Relaxed surfaces of Ni7Si3 (C2/m)

Miller indices refer to the conventional cell with roughly a = 12.4 Å, b = 3.7 Å, c = 4.9 Å, beta = 104.0°. A slab's termination, or an adsorbate's site, needn't be the most stable one. Unless it was free, the lattice is the bulk crystal's, which may come from another functional.

A (510) slab (28 Ni and 12 Si atoms), relaxed in RPBE:
40
Lattice="4.9912 0 0 -1.5062 11.0954 0 0 0 20.5581" pbc="T T F"
Ni 0.916 0.322 7.112
Si 3.74 9.157 7.144
Si 3.21 0.627 7.228
Ni 4.522 2.463 7.184
Ni 3.581 4.858 7.229
Si 1.169 4.993 7.316
Ni -0.038 7.068 7.265
Ni 1.145 9.432 7.297
Ni 1.998 2.769 7.403
Ni 2.445 7.194 7.386
Ni 2.908 10.562 8.935
Si 0.816 1.679 9.095
Ni 0.02 3.906 9.084
Si 3.739 6.197 9.103
Si 1.76 8.479 9.279
Ni 3.336 1.808 9.357
Ni 1.099 6.275 9.424
Ni -0.633 8.487 9.379
Ni 2.535 4.2 9.482
Ni 0.451 10.764 9.476
Ni 0.022 0.729 11.082
Ni -0.626 5.218 11.134
Ni 2.928 7.293 11.076
Ni 1.105 3.006 11.179
Ni 2.128 9.685 11.201
Si 3.704 3.014 11.279
Si 1.725 5.295 11.455
Ni 0.453 7.587 11.474
Si -0.344 9.814 11.463
Ni 2.556 0.931 11.623
Ni 3.019 4.298 13.172
Si -0.696 6.5 13.242
Ni 3.466 8.724 13.155
Ni 4.319 2.061 13.261
Ni 0.511 4.425 13.293
Ni 1.883 6.635 13.329
Si 2.254 10.865 13.331
Ni 1.063 0.076 13.446
Si 1.724 2.336 13.415
Ni 0.942 9.03 13.374

A (510) slab with H added as an adsorbate (1 H, 28 Ni and 12 Si atoms), relaxed in RPBE with the first 20 atoms held:
41
Lattice="4.9912 0 0 -1.5062 11.0954 0 0 0 20.5581" pbc="T T F"
Ni 0.916 0.322 5.862
Ni 4.522 2.463 5.934
Si 3.74 9.157 5.894
Si 3.21 0.627 5.978
Ni 3.581 4.858 5.979
Ni -0.038 7.068 6.015
Ni 1.145 9.432 6.047
Si 1.169 4.993 6.066
Ni 2.445 7.194 6.136
Ni 1.998 2.769 6.153
Ni 2.908 10.562 7.685
Si 0.816 1.679 7.845
Ni 0.02 3.906 7.834
Si 3.739 6.197 7.853
Si 1.76 8.479 8.029
Ni 3.336 1.808 8.107
Ni -0.633 8.487 8.129
Ni 2.535 4.2 8.232
Ni 1.099 6.275 8.174
Ni 0.451 10.764 8.226
Ni 0.006 0.73 9.842
Ni 1.093 3.021 9.929
Ni -0.624 5.227 9.879
Ni 2.961 7.32 9.853
Si 3.697 3.022 10.028
Ni 2.106 9.69 9.963
Si 1.737 5.307 10.204
Ni 0.484 7.601 10.212
Si -0.379 9.799 10.188
Ni 2.52 0.947 10.358
Ni 3.013 4.297 11.921
Ni 4.315 2.073 12.012
Ni 0.507 4.452 12.041
Si -0.698 6.521 11.961
Ni 3.441 8.784 11.984
Si 2.205 10.907 12.036
Ni 1.899 6.654 12.076
Ni 1.038 0.065 12.224
Si 1.705 2.34 12.164
Ni 0.906 9.046 12.161
H -0.412 9.605 13.046

A (510) slab with H added as an adsorbate (1 H, 28 Ni and 12 Si atoms), relaxed in RPBE with the first 20 atoms held:
41
Lattice="4.9912 0 0 -1.5062 11.0954 0 0 0 20.5581" pbc="T T F"
Ni 0.916 0.322 5.862
Ni 4.522 2.463 5.934
Si 3.74 9.157 5.894
Si 3.21 0.627 5.978
Ni 3.581 4.858 5.979
Ni -0.038 7.068 6.015
Ni 1.145 9.432 6.047
Si 1.169 4.993 6.066
Ni 2.445 7.194 6.136
Ni 1.998 2.769 6.153
Ni 2.908 10.562 7.685
Si 0.816 1.679 7.845
Ni 0.02 3.906 7.834
Si 3.739 6.197 7.853
Si 1.76 8.479 8.029
Ni 3.336 1.808 8.107
Ni -0.633 8.487 8.129
Ni 2.535 4.2 8.232
Ni 1.099 6.275 8.174
Ni 0.451 10.764 8.226
Ni 0.029 0.727 9.828
Ni 2.923 7.286 9.817
Ni 1.116 3.003 9.922
Ni -0.621 5.219 9.878
Ni 2.138 9.683 9.945
Si 3.715 3.014 10.023
Si 1.729 5.297 10.21
Ni 0.441 7.595 10.244
Si -0.352 9.808 10.23
Ni 2.562 0.934 10.359
Ni 3.037 4.293 11.92
Ni 4.342 2.07 12.005
Ni 0.535 4.415 12.038
Si -0.663 6.453 11.987
Ni 3.487 8.684 11.963
Ni 1.92 6.612 12.136
Si 2.271 10.89 12.053
Ni 1.081 0.07 12.188
Si 1.745 2.327 12.158
Ni 0.959 9.049 12.185
H 2.161 8.116 12.888

A (11-2) slab (28 Ni and 12 Si atoms), relaxed in RPBE:
40
Lattice="6.517 0 0 -3.2433 8.3345 0 0 0 20.7728" pbc="T T F"
Si 4.493 0.965 6.988
Ni 1.211 6.967 7.103
Ni -0.057 2.547 7.166
Ni -0.553 5.036 7.175
Ni 3.968 3.182 7.422
Si 1.743 4.032 7.353
Si -1.134 7.277 7.429
Ni -3.2 8.313 7.371
Ni 2.216 1.35 7.527
Ni 3.426 5.733 7.514
Si -1.026 3.848 9.04
Ni 5.453 1.465 9.126
Ni 1.02 5.465 9.113
Ni 0.353 7.994 9.194
Si 2.702 7.086 9.289
Ni 1.068 2.859 9.415
Ni -1.496 6.111 9.512
Ni 1.158 0.335 9.622
Si 3.184 1.917 9.589
Ni 3.233 4.286 9.634
Ni -0.052 4.412 11.139
Ni 5.266 0.028 11.151
Si -0.004 6.781 11.183
Ni 4.676 2.587 11.261
Ni 2.112 5.839 11.357
Si 0.478 1.612 11.484
Ni 2.827 0.704 11.579
Ni -2.272 7.233 11.646
Ni 2.16 3.233 11.66
Si 4.206 4.85 11.733
Ni 0.964 7.347 13.246
Si 4.314 1.421 13.344
Ni -0.245 2.965 13.259
Ni -0.137 0.385 13.402
Si 1.437 4.666 13.42
Ni -0.788 5.516 13.351
Ni 3.733 3.662 13.598
Ni 3.237 6.151 13.607
Ni 1.969 1.731 13.67
Si -1.312 7.733 13.784

A (11-2) slab with H added as an adsorbate (1 H, 28 Ni and 12 Si atoms), relaxed in RPBE with the first 20 atoms held:
41
Lattice="6.517 0 0 -3.2433 8.3345 0 0 0 20.7728" pbc="T T F"
Si 4.493 0.965 5.738
Ni -0.057 2.547 5.916
Ni -0.553 5.036 5.925
Ni 1.211 6.967 5.853
Si 1.743 4.032 6.103
Ni -3.2 8.313 6.121
Ni 3.968 3.182 6.172
Si -1.134 7.277 6.179
Ni 2.216 1.35 6.277
Ni 3.426 5.733 6.264
Si -1.026 3.848 7.79
Ni 5.453 1.465 7.876
Ni 1.02 5.465 7.863
Ni 0.353 7.994 7.944
Si 2.702 7.086 8.039
Ni 1.068 2.859 8.165
Si 3.184 1.917 8.339
Ni -1.496 6.111 8.262
Ni 1.158 0.335 8.372
Ni 3.233 4.286 8.384
Ni 5.267 0.03 9.905
Ni -0.047 4.434 9.917
Si 0.01 6.783 9.915
Ni 4.679 2.598 10.008
Ni 2.141 5.839 10.101
Si 0.492 1.603 10.239
Ni 2.836 0.694 10.326
Ni 2.171 3.236 10.411
Ni -2.268 7.227 10.391
Si 4.224 4.854 10.467
Ni -0.232 2.922 12.004
Ni 0.966 7.285 11.985
Ni -0.131 0.352 12.149
Si 4.328 1.402 12.079
Si 1.406 4.694 12.123
Ni -0.826 5.452 12.23
Ni 1.98 1.721 12.412
Ni 3.739 3.658 12.363
Ni 3.269 6.113 12.402
Si -1.281 7.735 12.495
H 4.291 5.007 13.255

A (11-2) slab with H added as an adsorbate (1 H, 28 Ni and 12 Si atoms), relaxed in RPBE with the first 20 atoms held:
41
Lattice="6.517 0 0 -3.2433 8.3345 0 0 0 20.7728" pbc="T T F"
Si 4.493 0.965 5.738
Ni -0.057 2.547 5.916
Ni -0.553 5.036 5.925
Ni 1.211 6.967 5.853
Si 1.743 4.032 6.103
Ni -3.2 8.313 6.121
Ni 3.968 3.182 6.172
Si -1.134 7.277 6.179
Ni 2.216 1.35 6.277
Ni 3.426 5.733 6.264
Si -1.026 3.848 7.79
Ni 5.453 1.465 7.876
Ni 1.02 5.465 7.863
Ni 0.353 7.994 7.944
Si 2.702 7.086 8.039
Ni 1.068 2.859 8.165
Si 3.184 1.917 8.339
Ni -1.496 6.111 8.262
Ni 1.158 0.335 8.372
Ni 3.233 4.286 8.384
Ni 5.269 0.027 9.906
Ni -0.049 4.429 9.909
Si 0.011 6.781 9.904
Ni 4.682 2.594 10.001
Ni 2.135 5.839 10.091
Ni 2.825 0.695 10.31
Si 0.478 1.62 10.262
Ni 2.172 3.242 10.427
Ni -2.258 7.225 10.397
Si 4.217 4.85 10.492
Ni 0.932 7.282 11.981
Si 4.3 1.377 12.06
Ni -0.263 2.947 12.078
Si 1.43 4.687 12.138
Ni 6.364 0.357 12.154
Ni -0.82 5.438 12.253
Ni 3.231 6.144 12.348
Ni 1.958 1.693 12.404
Ni 3.737 3.633 12.371
Si -1.322 7.7 12.547
H -1.319 4.05 13.099
